Relaxed structures: Fm-3m Ag(110) on F-43m ZnTe(110)

9 cells of Ag(110) on 4 of ZnTe(110), with [1-1-4] along [1-10]; the film is strained by −0.6% and −0.6% in the plane and +0.8% along its normal. The learned potential PET-MAD placed the film on the substrate, for up to three pairs of terminations. DFT then relaxed up to 6 Å on each side of the interface, with the rest of the substrate held and the rest of the film rigid, and the same atoms of each slab alone.

The interface (Ag72Te36Zn36), relaxed in r2SCAN+rVV10:
144
Lattice="8.606 0 0 0 12.1707 0 0 0 43.2" pbc="T T F"
Te 2.148 4.4 6.88
Te 6.451 4.4 6.88
Te 2.148 10.485 6.88
Te 6.451 10.485 6.88
Zn 4.298 5.62 7.608
Zn 8.601 5.62 7.608
Zn 4.298 11.705 7.608
Zn 8.601 11.705 7.608
Zn 2.15 3.059 9.141
Zn 6.453 3.059 9.141
Zn 2.15 9.144 9.141
Zn 6.453 9.144 9.141
Te 4.3 1.528 9.246
Te 8.603 1.528 9.246
Te 4.3 7.613 9.246
Te 8.603 7.613 9.246
Te 2.152 4.547 11.349
Te 6.455 4.547 11.349
Te 2.152 10.633 11.349
Te 6.455 10.633 11.349
Zn 0.001 6.075 11.393
Zn 4.304 6.075 11.393
Zn 0.001 12.16 11.393
Zn 4.304 12.16 11.393
Te 0 1.521 13.515
Te 4.303 1.521 13.515
Zn 2.151 3.043 13.515
Zn 6.455 3.043 13.515
Te 0 7.607 13.515
Te 4.303 7.607 13.515
Zn 2.151 9.128 13.515
Zn 6.455 9.128 13.515
Zn 0 0 15.667
Zn 4.303 0 15.667
Te 2.151 4.564 15.667
Te 6.455 4.564 15.667
Zn 0 6.085 15.667
Zn 4.303 6.085 15.667
Te 2.151 10.649 15.667
Te 6.455 10.649 15.667
Te 0 1.521 17.818
Te 4.303 1.521 17.818
Zn 2.151 3.043 17.818
Zn 6.455 3.043 17.818
Te 0 7.607 17.818
Te 4.303 7.607 17.818
Zn 2.151 9.128 17.818
Zn 6.455 9.128 17.818
Te 2.151 4.622 19.941
Te 2.179 10.646 19.934
Te 6.46 10.646 19.938
Zn 4.329 0.021 19.995
Te 6.417 4.552 19.973
Zn 4.311 6.111 19.981
Zn 8.551 6.069 19.988
Zn 0.014 12.143 19.957
Zn 2.107 8.956 21.932
Te 0.015 1.608 22.01
Zn 2.187 3.05 22.015
Zn 6.536 9.088 22.045
Te 4.301 1.519 22.164
Zn 6.436 3.072 22.16
Te 8.583 7.484 22.242
Te 4.339 7.577 22.183
Te 1.868 10.559 23.984
Te 6.492 10.875 23.999
Zn 4.321 5.897 24.2
Zn 4.132 11.947 24.2
Zn 0.238 0.504 24.366
Te 2.357 4.189 24.407
Te 6.794 4.524 24.359
Zn 7.993 7.351 24.962
Ag 8.45 2.661 26.068
Ag 4.671 4.055 26.244
Ag 1.761 8.242 26.164
Ag 3.724 1.416 26.252
Ag 0.792 5.499 26.262
Ag 5.617 6.825 26.276
Ag 6.605 9.416 26.282
Ag 7.453 0.037 26.406
Ag 2.846 10.901 26.459
Ag 1.264 0.76 27.607
Ag 3.222 6.171 27.6
Ag 6.068 2.081 27.711
Ag 2.24 3.441 27.65
Ag 7.062 4.72 27.706
Ag 8.037 7.469 27.669
Ag 4.184 8.797 27.684
Ag 0.368 10.201 27.742
Ag 5.15 11.535 27.745
Ag 3.659 1.409 29.125
Ag 8.497 2.744 29.116
Ag 4.623 4.116 29.116
Ag 0.833 5.446 29.136
Ag 5.625 6.781 29.149
Ag 1.805 8.152 29.125
Ag 6.575 9.494 29.144
Ag 7.512 0.037 29.201
Ag 2.741 10.861 29.199
Ag 1.301 0.716 30.581
Ag 6.083 2.082 30.59
Ag 2.26 3.423 30.593
Ag 7.043 4.769 30.597
Ag 3.216 6.127 30.582
Ag 8.011 7.474 30.584
Ag 4.182 8.823 30.61
Ag 0.355 10.165 30.619
Ag 5.133 11.538 30.628
Ag 7.525 0.038 32.056
Ag 3.7 1.39 32.056
Ag 8.481 2.743 32.056
Ag 4.656 4.095 32.056
Ag 0.831 5.447 32.056
Ag 5.612 6.8 32.056
Ag 1.787 8.152 32.056
Ag 6.569 9.504 32.056
Ag 2.744 10.857 32.056
Ag 1.31 0.719 33.49
Ag 6.091 2.071 33.49
Ag 2.266 3.423 33.49
Ag 7.047 4.776 33.49
Ag 3.222 6.128 33.49
Ag 8.003 7.48 33.49
Ag 4.179 8.833 33.49
Ag 0.354 10.185 33.49
Ag 5.135 11.537 33.49
Ag 7.524 0.041 34.992
Ag 3.699 1.394 34.992
Ag 8.48 2.746 34.992
Ag 4.655 4.098 34.992
Ag 0.83 5.45 34.992
Ag 5.611 6.803 34.992
Ag 1.786 8.155 34.992
Ag 6.567 9.507 34.992
Ag 2.743 10.86 34.992
Ag 1.306 0.717 36.334
Ag 6.088 2.07 36.334
Ag 2.263 3.422 36.334
Ag 7.044 4.774 36.334
Ag 3.219 6.127 36.334
Ag 8 7.479 36.334
Ag 4.175 8.831 36.334
Ag 0.35 10.184 36.334
Ag 5.131 11.536 36.334

The strained slab of Fm-3m Ag(110) alone (Ag72), relaxed in r2SCAN+rVV10:
72
Lattice="8.606 0 0 0 12.1707 0 0 0 23.04" pbc="T T F"
Ag 7.516 0.039 6.514
Ag 3.691 1.392 6.514
Ag 8.472 2.744 6.514
Ag 4.647 4.096 6.514
Ag 0.823 5.449 6.514
Ag 5.604 6.801 6.514
Ag 1.779 8.153 6.514
Ag 6.56 9.506 6.514
Ag 2.735 10.858 6.514
Ag 1.302 0.715 7.857
Ag 6.083 2.067 7.857
Ag 2.258 3.42 7.857
Ag 7.039 4.772 7.857
Ag 3.215 6.124 7.857
Ag 7.996 7.477 7.857
Ag 4.171 8.829 7.857
Ag 0.346 10.181 7.857
Ag 5.127 11.534 7.857
Ag 7.518 0.038 9.358
Ag 3.693 1.391 9.358
Ag 8.475 2.743 9.358
Ag 4.65 4.095 9.358
Ag 0.825 5.447 9.358
Ag 5.606 6.8 9.358
Ag 1.781 8.152 9.358
Ag 6.562 9.504 9.358
Ag 2.737 10.857 9.358
Ag 1.303 0.712 10.792
Ag 6.084 2.065 10.792
Ag 2.259 3.417 10.792
Ag 7.04 4.769 10.792
Ag 3.215 6.121 10.792
Ag 7.996 7.474 10.792
Ag 4.171 8.826 10.792
Ag 0.346 10.178 10.792
Ag 5.128 11.531 10.792
Ag 7.518 0.035 12.248
Ag 3.693 1.387 12.248
Ag 8.474 2.74 12.248
Ag 4.649 4.092 12.248
Ag 0.824 5.444 12.248
Ag 5.606 6.796 12.248
Ag 1.781 8.149 12.248
Ag 6.562 9.501 12.248
Ag 2.737 10.853 12.248
Ag 1.303 0.716 13.682
Ag 6.084 2.068 13.682
Ag 2.259 3.42 13.682
Ag 7.04 4.773 13.682
Ag 3.216 6.125 13.682
Ag 7.997 7.477 13.682
Ag 4.172 8.829 13.682
Ag 0.347 10.182 13.682
Ag 5.128 11.534 13.682
Ag 7.517 0.038 15.184
Ag 3.692 1.39 15.184
Ag 8.473 2.743 15.184
Ag 4.648 4.095 15.184
Ag 0.823 5.447 15.184
Ag 5.604 6.8 15.184
Ag 1.78 8.152 15.184
Ag 6.561 9.504 15.184
Ag 2.736 10.856 15.184
Ag 1.3 0.714 16.526
Ag 6.081 2.067 16.526
Ag 2.256 3.419 16.526
Ag 7.037 4.771 16.526
Ag 3.212 6.123 16.526
Ag 7.993 7.476 16.526
Ag 4.168 8.828 16.526
Ag 0.343 10.18 16.526
Ag 5.125 11.533 16.526
